Relaxed structures from a DFT study of As on Si's site at the Frank partial of interstitial type in Si (Fd-3m)

They can include metastable forms and reference structures, such as a clean host or a free molecule. Learned potentials proposed many of the starting structures, and made any amorphous part.

The defect in the dipole's cell (AsSi623, net moment 1 μB), relaxed in r2SCAN:
624
Lattice="20.0514 -20.3168 -0.0005 20.2121 20.3168 -0.0013 0 0 15.3992" pbc="T T T"
Si 25.354 -12.392 0.02
Si 18.64 -9.755 0.018
Si 14.106 -9.155 0.003
Si 20.89 -9.01 0.039
Si 14.131 -6.763 0.042
Si 25.562 6.777 0.041
Si 18.804 9.02 0.038
Si 25.59 9.17 0.002
Si 21.054 9.767 0.017
Si 14.34 12.403 0.019
Si 25.368 -10.048 0.059
Si 27.654 -9.52 0.103
Si 27.65 -7.138 0.118
Si 20.916 -6.659 0.079
Si 29.914 -6.559 0.129
Si 23.196 -5.972 0.1
Si 16.364 -5.893 0.067
Si 23.238 -3.597 0.141
Si 16.381 -3.513 0.118
Si 11.803 -2.806 0.12
Si 18.657 -2.736 0.129
Si 21.033 2.748 0.129
Si 27.889 2.82 0.119
Si 23.309 3.527 0.117
Si 16.451 3.607 0.141
Si 23.329 5.906 0.066
Si 16.496 5.983 0.1
Si 9.775 6.564 0.132
Si 18.776 6.669 0.079
Si 12.04 7.145 0.12
Si 12.038 9.527 0.103
Si 14.322 10.059 0.06
Si 29.931 -4.163 0.172
Si 25.524 -2.888 0.167
Si 18.708 -0.364 0.193
Si 20.981 0.377 0.192
Si 14.165 2.899 0.168
Si 9.756 4.167 0.177
Si 25.512 -0.469 0.282
Si 14.176 0.479 0.281
Si 11.917 -0.291 0.425
Si 27.771 0.303 0.423
Si 8.303 -1.34 1.471
Si 31.377 1.368 1.452
Si 6.015 -1.137 1.596
Si 33.774 -1.082 1.594
Si 33.664 1.175 1.606
Si 19.749 -19.145 1.748
Si 35.862 -1.955 1.745
Si 5.955 1.125 1.654
Si 3.845 1.956 1.737
Si 37.816 1.986 1.727
Si 22.093 18.346 1.729
Si 19.947 19.16 1.745
Si 17.555 -15.988 1.833
Si 6.398 -4.773 1.839
Si 8.514 -3.636 1.839
Si 31.18 3.667 1.839
Si 33.298 4.795 1.835
Si 22.141 16.004 1.833
Si 24.116 -16.06 1.868
Si 19.752 -15.2 1.852
Si 13.066 -13.195 1.865
Si 26.439 -13.25 1.944
Si 19.747 -12.868 1.896
Si 15.251 -12.223 1.886
Si 21.983 -12.143 1.919
Si 15.262 -9.865 1.924
Si 10.803 -9.568 1.89
Si 17.492 -9.014 1.946
Si 10.864 -7.192 1.886
Si 33.342 -4.731 1.88
Si 35.637 -4.254 1.867
Si 6.361 4.741 1.897
Si 28.829 7.209 1.885
Si 22.203 9.027 1.945
Si 28.893 9.585 1.889
Si 24.433 9.88 1.924
Si 17.714 12.151 1.917
Si 24.445 12.239 1.885
Si 19.949 12.88 1.896
Si 26.628 13.217 1.865
Si 13.252 13.256 1.947
Si 19.946 15.211 1.851
Si 28.738 -10.437 2.031
Si 22.004 -9.807 1.961
Si 24.281 -9.182 1.986
Si 31 -7.492 2.038
Si 24.303 -6.819 2.022
Si 17.513 -6.652 1.988
Si 26.585 -6.201 2.047
Si 12.976 -6.02 1.971
Si 19.775 -5.881 2.007
Si 12.972 -3.587 2.035
Si 19.808 -3.518 2.05
Si 24.461 2.742 2.049
Si 19.882 3.53 2.049
Si 26.717 3.601 2.032
Si 19.918 5.893 2.007
Si 26.717 6.035 1.969
Si 13.107 6.211 2.048
Si 22.18 6.665 1.987
Si 15.388 6.829 2.022
Si 8.692 7.499 2.042
Si 15.413 9.192 1.986
Si 17.689 9.816 1.961
Si 10.954 10.444 2.032
Si 26.616 -3.794 2.084
Si 28.899 -3.157 2.132
Si 22.095 -2.789 2.068
Si 15.228 -2.729 2.05
Si 22.118 -0.414 2.125
Si 17.57 0.426 2.125
Si 17.595 2.801 2.068
Si 10.791 3.159 2.137
Si 13.07 3.804 2.084
Si 15.305 -0.335 2.179
Si 24.381 0.349 2.177
Si 28.805 -0.725 2.428
Si 10.879 0.721 2.425
Si 8.828 -0.069 3.333
Si 30.827 0.147 3.331
Si 5.04 -1.931 3.543
Si 34.661 1.956 3.545
As 32.55 -1.576 3.564
Si 2.885 -1.16 3.645
Si 36.813 1.179 3.643
Si 7.155 1.596 3.574
Si 20.762 -18.34 3.677
Si 36.858 -1.133 3.66
Si 2.847 1.153 3.661
Si 18.94 18.352 3.676
Si 20.829 -15.997 3.773
Si 23.046 -15.26 3.795
Si 16.461 -15.22 3.765
Si 16.419 -12.898 3.807
Si 23.075 -12.945 3.841
Si 18.635 -12.095 3.825
Si 11.949 -10.225 3.816
Si 9.714 -6.54 3.801
Si 5.193 -4.22 3.754
Si 9.738 -4.151 3.788
Si 32.245 -3.919 3.818
Si 7.444 3.882 3.819
Si 29.949 4.171 3.784
Si 34.501 4.245 3.752
Si 29.98 6.56 3.8
Si 32.107 7.729 3.794
Si 27.746 10.242 3.815
Si 21.062 12.108 3.824
Si 27.799 12.606 3.794
Si 23.276 12.914 3.806
Si 16.623 12.952 3.84
Si 23.237 15.236 3.764
Si 16.656 15.265 3.795
Si 18.871 16.009 3.772
Si 25.357 -12.388 3.87
Si 25.372 -10.044 3.909
Si 18.64 -9.754 3.868
Si 14.106 -9.154 3.853
Si 20.89 -9.009 3.889
Si 14.131 -6.763 3.892
Si 20.916 -6.658 3.929
Si 16.364 -5.893 3.917
Si 23.329 5.906 3.916
Si 18.776 6.669 3.929
Si 25.562 6.777 3.891
Si 18.804 9.02 3.889
Si 25.59 9.17 3.851
Si 21.054 9.767 3.867
Si 14.323 10.056 3.909
Si 14.342 12.4 3.871
Si 27.659 -9.514 3.953
Si 27.656 -7.129 3.97
Si 29.927 -6.554 3.983
Si 23.196 -5.972 3.95
Si 29.927 -4.147 4.032
Si 23.237 -3.597 3.99
Si 16.381 -3.513 3.968
Si 25.523 -2.888 4.018
Si 11.803 -2.806 3.97
Si 18.657 -2.736 3.979
Si 18.708 -0.364 4.043
Si 20.981 0.377 4.042
Si 21.033 2.748 3.978
Si 27.887 2.823 3.967
Si 14.165 2.899 4.018
Si 23.309 3.527 3.967
Si 16.451 3.607 3.99
Si 9.756 4.167 4.027
Si 16.496 5.983 3.95
Si 9.775 6.564 3.982
Si 12.04 7.145 3.97
Si 12.038 9.527 3.953
Si 25.509 -0.468 4.127
Si 14.176 0.479 4.131
Si 11.917 -0.291 4.275
Si 27.767 0.305 4.276
Si 8.303 -1.34 5.321
Si 31.392 1.357 5.342
Si 6.015 -1.137 5.446
Si 33.679 1.168 5.443
Si 5.955 1.125 5.504
Si 19.749 -19.145 5.597
Si 35.863 -1.958 5.576
Si 33.767 -1.09 5.552
Si 3.845 1.956 5.587
Si 37.815 1.986 5.581
Si 22.093 18.346 5.58
Si 19.947 19.16 5.597
Si 24.116 -16.06 5.718
Si 17.555 -15.988 5.684
Si 19.752 -15.2 5.702
Si 13.065 -13.197 5.716
Si 19.747 -12.868 5.746
Si 15.251 -12.224 5.736
Si 10.803 -9.568 5.74
Si 10.864 -7.192 5.736
Si 6.398 -4.773 5.688
Si 35.639 -4.255 5.718
Si 8.514 -3.636 5.689
Si 31.176 3.66 5.684
Si 6.361 4.741 5.747
Si 33.294 4.791 5.686
Si 28.829 7.209 5.735
Si 28.893 9.585 5.739
Si 24.445 12.239 5.735
Si 19.949 12.88 5.746
Si 26.628 13.216 5.714
Si 19.946 15.211 5.702
Si 22.141 16.004 5.683
Si 26.44 -13.25 5.794
Si 21.983 -12.143 5.769
Si 15.261 -9.866 5.774
Si 22.004 -9.807 5.811
Si 24.281 -9.182 5.836
Si 17.492 -9.014 5.796
Si 17.512 -6.652 5.838
Si 12.976 -6.02 5.82
Si 33.343 -4.729 5.763
Si 26.718 6.035 5.819
Si 22.18 6.665 5.837
Si 22.203 9.027 5.795
Si 15.413 9.192 5.836
Si 17.69 9.816 5.811
Si 24.433 9.88 5.773
Si 17.714 12.152 5.769
Si 13.253 13.257 5.793
Si 28.739 -10.437 5.881
Si 31.001 -7.491 5.895
Si 24.303 -6.819 5.871
Si 26.584 -6.2 5.899
Si 19.775 -5.881 5.857
Si 26.617 -3.794 5.934
Si 12.971 -3.587 5.885
Si 19.808 -3.518 5.899
Si 22.095 -2.789 5.918
Si 15.228 -2.729 5.9
Si 24.462 2.742 5.899
Si 17.595 2.801 5.918
Si 19.882 3.53 5.899
Si 26.718 3.601 5.884
Si 13.069 3.804 5.934
Si 19.918 5.893 5.857
Si 13.107 6.21 5.898
Si 15.388 6.829 5.872
Si 8.692 7.5 5.891
Si 10.955 10.445 5.882
Si 28.894 -3.144 5.996
Si 22.121 -0.414 5.974
Si 15.305 -0.335 6.028
Si 24.385 0.348 6.028
Si 17.57 0.426 5.975
Si 10.791 3.159 5.987
Si 28.802 -0.707 6.277
Si 10.879 0.721 6.275
Si 8.828 -0.069 7.184
Si 30.849 0.08 7.191
Si 5.04 -1.931 7.394
Si 32.513 -1.59 7.428
Si 7.154 1.596 7.424
Si 34.654 1.943 7.402
Si 20.76 -18.342 7.528
Si 2.885 -1.16 7.495
Si 36.842 -1.139 7.511
Si 2.846 1.153 7.511
Si 36.809 1.174 7.493
Si 18.929 18.353 7.523
Si 20.827 -15.999 7.623
Si 23.045 -15.262 7.645
Si 16.456 -15.224 7.614
Si 5.193 -4.221 7.604
Si 9.738 -4.151 7.638
Si 29.95 4.165 7.637
Si 34.497 4.235 7.601
Si 29.98 6.555 7.648
Si 32.106 7.727 7.644
Si 27.799 12.606 7.644
Si 23.237 15.236 7.614
Si 18.869 16.01 7.622
Si 16.418 -12.901 7.657
Si 23.073 -12.948 7.691
Si 25.354 -12.392 7.72
Si 18.633 -12.097 7.675
Si 11.949 -10.226 7.666
Si 18.64 -9.756 7.717
Si 14.105 -9.155 7.702
Si 20.89 -9.01 7.739
Si 14.131 -6.763 7.742
Si 9.714 -6.54 7.651
Si 32.242 -3.877 7.676
Si 7.443 3.882 7.669
Si 25.562 6.777 7.74
Si 18.804 9.02 7.739
Si 25.59 9.17 7.701
Si 21.054 9.767 7.717
Si 27.746 10.242 7.665
Si 21.062 12.108 7.675
Si 14.341 12.402 7.722
Si 23.276 12.914 7.656
Si 16.621 12.955 7.691
Si 16.654 15.268 7.65
Si 25.369 -10.048 7.758
Si 27.654 -9.52 7.803
Si 27.65 -7.138 7.82
Si 20.916 -6.659 7.779
Si 29.914 -6.557 7.834
Si 23.196 -5.972 7.8
Si 16.364 -5.893 7.767
Si 23.237 -3.597 7.84
Si 16.381 -3.513 7.818
Si 11.803 -2.806 7.819
Si 18.657 -2.736 7.829
Si 21.034 2.748 7.828
Si 27.886 2.82 7.819
Si 23.31 3.527 7.817
Si 16.451 3.607 7.84
Si 23.329 5.906 7.766
Si 16.496 5.983 7.8
Si 9.775 6.564 7.832
Si 18.776 6.669 7.779
Si 12.04 7.145 7.82
Si 12.038 9.527 7.804
Si 14.323 10.058 7.758
Si 29.929 -4.16 7.881
Si 25.523 -2.888 7.869
Si 18.709 -0.364 7.892
Si 20.983 0.377 7.892
Si 14.165 2.899 7.868
Si 9.756 4.167 7.877
Si 25.509 -0.468 7.982
Si 14.176 0.479 7.981
Si 11.917 -0.291 8.125
Si 27.765 0.306 8.128
Si 8.302 -1.34 9.171
Si 31.384 1.356 9.175
Si 6.014 -1.137 9.297
Si 33.737 -1.113 9.35
Si 33.669 1.148 9.298
Si 19.746 -19.146 9.447
Si 35.844 -1.948 9.435
Si 5.953 1.125 9.354
Si 3.843 1.955 9.438
Si 37.812 1.983 9.431
Si 22.088 18.346 9.428
Si 19.94 19.159 9.445
Si 17.553 -15.991 9.533
Si 6.397 -4.773 9.538
Si 8.513 -3.636 9.539
Si 31.176 3.653 9.538
Si 33.293 4.787 9.536
Si 22.14 16.004 9.533
Si 24.115 -16.061 9.568
Si 19.749 -15.201 9.552
Si 26.439 -13.251 9.644
Si 13.066 -13.201 9.565
Si 19.745 -12.87 9.596
Si 15.25 -12.225 9.586
Si 21.982 -12.144 9.618
Si 15.261 -9.867 9.624
Si 10.803 -9.569 9.59
Si 17.491 -9.015 9.646
Si 10.864 -7.193 9.586
Si 33.334 -4.733 9.601
Si 35.629 -4.248 9.568
Si 6.36 4.74 9.597
Si 28.83 7.207 9.583
Si 22.203 9.027 9.645
Si 28.893 9.583 9.588
Si 24.433 9.88 9.623
Si 17.713 12.153 9.619
Si 24.444 12.239 9.585
Si 19.948 12.881 9.595
Si 26.628 13.216 9.565
Si 13.251 13.258 9.645
Si 19.946 15.212 9.552
Si 28.737 -10.439 9.731
Si 22.003 -9.808 9.66
Si 24.28 -9.183 9.685
Si 30.999 -7.492 9.742
Si 24.302 -6.82 9.722
Si 17.512 -6.653 9.687
Si 26.583 -6.202 9.748
Si 12.976 -6.021 9.67
Si 19.775 -5.881 9.707
Si 12.971 -3.587 9.734
Si 19.808 -3.518 9.749
Si 24.462 2.742 9.749
Si 19.882 3.53 9.749
Si 26.717 3.601 9.734
Si 19.918 5.893 9.707
Si 26.717 6.035 9.669
Si 13.107 6.211 9.748
Si 22.18 6.665 9.687
Si 15.388 6.83 9.721
Si 8.691 7.498 9.742
Si 15.412 9.193 9.685
Si 17.689 9.817 9.66
Si 10.953 10.445 9.732
Si 26.618 -3.795 9.784
Si 28.895 -3.148 9.839
Si 22.095 -2.789 9.768
Si 15.228 -2.729 9.75
Si 22.119 -0.414 9.825
Si 17.571 0.426 9.825
Si 17.595 2.802 9.768
Si 10.791 3.159 9.836
Si 13.07 3.804 9.783
Si 15.306 -0.335 9.878
Si 24.382 0.348 9.879
Si 28.807 -0.71 10.125
Si 10.879 0.721 10.125
Si 8.828 -0.068 11.033
Si 30.857 0.08 11.032
Si 5.036 -1.931 11.243
Si 34.65 1.943 11.243
Si 32.529 -1.586 11.268
Si 2.88 -1.161 11.345
Si 36.804 1.172 11.343
Si 7.154 1.596 11.273
Si 20.757 -18.343 11.378
Si 36.844 -1.141 11.359
Si 2.843 1.153 11.362
Si 18.93 18.353 11.375
Si 20.826 -16 11.472
Si 23.044 -15.262 11.495
Si 16.456 -15.224 11.464
Si 16.418 -12.901 11.507
Si 23.073 -12.948 11.54
Si 18.633 -12.097 11.525
Si 11.949 -10.227 11.515
Si 9.714 -6.54 11.501
Si 5.193 -4.22 11.454
Si 9.738 -4.151 11.487
Si 32.244 -3.872 11.518
Si 7.443 3.882 11.518
Si 29.949 4.168 11.485
Si 34.498 4.234 11.451
Si 29.979 6.556 11.499
Si 32.107 7.726 11.493
Si 27.747 10.241 11.514
Si 21.061 12.108 11.524
Si 27.799 12.605 11.494
Si 23.276 12.914 11.506
Si 16.62 12.957 11.54
Si 23.237 15.237 11.464
Si 16.651 15.27 11.494
Si 18.867 16.011 11.472
Si 25.353 -12.392 11.57
Si 25.368 -10.049 11.608
Si 18.639 -9.756 11.567
Si 14.105 -9.156 11.552
Si 20.889 -9.01 11.588
Si 14.131 -6.763 11.592
Si 20.916 -6.659 11.629
Si 23.195 -5.972 11.65
Si 16.364 -5.893 11.616
Si 23.33 5.906 11.616
Si 16.496 5.984 11.65
Si 18.776 6.669 11.628
Si 25.563 6.777 11.591
Si 18.804 9.02 11.588
Si 25.59 9.169 11.551
Si 21.054 9.767 11.567
Si 14.322 10.057 11.609
Si 14.34 12.4 11.57
Si 27.653 -9.52 11.652
Si 27.65 -7.138 11.669
Si 29.914 -6.557 11.681
Si 29.933 -4.16 11.726
Si 23.238 -3.597 11.69
Si 16.381 -3.514 11.668
Si 25.523 -2.888 11.718
Si 11.803 -2.806 11.669
Si 18.657 -2.736 11.678
Si 18.708 -0.364 11.743
Si 20.982 0.377 11.743
Si 21.034 2.748 11.678
Si 27.887 2.82 11.668
Si 14.165 2.899 11.718
Si 23.31 3.526 11.668
Si 16.451 3.608 11.69
Si 9.756 4.166 11.727
Si 9.775 6.563 11.682
Si 12.039 7.145 11.669
Si 12.038 9.526 11.653
Si 25.511 -0.468 11.83
Si 14.176 0.479 11.83
Si 11.917 -0.291 11.975
Si 27.767 0.306 11.972
Si 8.302 -1.34 13.02
Si 31.383 1.357 13.015
Si 6.014 -1.137 13.145
Si 33.669 1.149 13.144
Si 33.737 -1.112 13.195
Si 5.954 1.125 13.203
Si 19.743 -19.146 13.299
Si 35.844 -1.947 13.284
Si 3.845 1.956 13.286
Si 37.807 1.983 13.28
Si 22.088 18.347 13.28
Si 19.94 19.159 13.297
Si 24.115 -16.061 13.417
Si 17.553 -15.991 13.383
Si 19.749 -15.202 13.402
Si 13.066 -13.201 13.415
Si 19.745 -12.87 13.446
Si 15.25 -12.225 13.435
Si 10.803 -9.568 13.439
Si 10.864 -7.193 13.436
Si 6.398 -4.773 13.388
Si 33.334 -4.732 13.442
Si 35.63 -4.247 13.415
Si 8.513 -3.636 13.389
Si 31.176 3.653 13.386
Si 6.36 4.74 13.446
Si 33.293 4.788 13.384
Si 28.83 7.208 13.434
Si 28.893 9.584 13.439
Si 24.445 12.239 13.435
Si 19.948 12.881 13.445
Si 26.628 13.216 13.414
Si 19.945 15.212 13.4
Si 22.14 16.004 13.383
Si 26.439 -13.251 13.494
Si 21.982 -12.144 13.468
Si 15.261 -9.866 13.474
Si 22.003 -9.808 13.51
Si 24.28 -9.183 13.535
Si 17.492 -9.015 13.495
Si 17.512 -6.653 13.537
Si 12.976 -6.021 13.52
Si 26.718 6.034 13.519
Si 22.18 6.665 13.537
Si 22.203 9.027 13.495
Si 15.412 9.194 13.536
Si 17.689 9.818 13.51
Si 24.433 9.88 13.473
Si 17.713 12.153 13.467
Si 13.251 13.259 13.494
Si 28.737 -10.439 13.58
Si 30.999 -7.493 13.589
Si 24.302 -6.82 13.571
Si 26.583 -6.202 13.596
Si 19.775 -5.881 13.557
Si 26.618 -3.795 13.632
Si 12.971 -3.587 13.584
Si 19.808 -3.518 13.599
Si 22.095 -2.789 13.618
Si 15.228 -2.729 13.6
Si 24.463 2.742 13.6
Si 17.595 2.802 13.618
Si 19.882 3.53 13.599
Si 26.719 3.6 13.583
Si 13.069 3.804 13.633
Si 19.918 5.893 13.556
Si 13.107 6.211 13.597
Si 15.388 6.83 13.572
Si 8.691 7.498 13.591
Si 10.953 10.445 13.581
Si 28.896 -3.15 13.684
Si 22.12 -0.414 13.675
Si 15.305 -0.335 13.728
Si 24.385 0.348 13.728
Si 17.57 0.426 13.675
Si 10.791 3.159 13.686
Si 28.803 -0.712 13.971
Si 10.879 0.721 13.974
Si 8.828 -0.069 14.882
Si 30.853 0.082 14.873
Si 5.04 -1.931 15.092
Si 32.518 -1.588 15.109
Si 7.155 1.596 15.123
Si 34.646 1.944 15.089
Si 20.76 -18.342 15.226
Si 2.885 -1.16 15.194
Si 36.841 -1.139 15.207
Si 2.846 1.153 15.211
Si 36.802 1.174 15.197
Si 18.928 18.353 15.228
Si 20.827 -15.999 15.322
Si 23.045 -15.262 15.345
Si 16.457 -15.224 15.313
Si 5.193 -4.221 15.303
Si 9.738 -4.151 15.337
Si 29.951 4.168 15.333
Si 34.498 4.236 15.3
Si 29.98 6.557 15.35
Si 32.107 7.728 15.342
Si 27.799 12.606 15.344
Si 23.237 15.236 15.313
Si 16.654 15.269 15.339
Si 18.869 16.01 15.322
Si 16.418 -12.9 15.356
Si 23.073 -12.948 15.39
Si 18.633 -12.097 15.374
Si 11.949 -10.225 15.365
Si 9.714 -6.54 15.351
Si 32.243 -3.875 15.362
Si 7.443 3.882 15.368
Si 27.746 10.242 15.364
Si 21.062 12.108 15.374
Si 23.276 12.914 15.356
Si 16.621 12.956 15.39
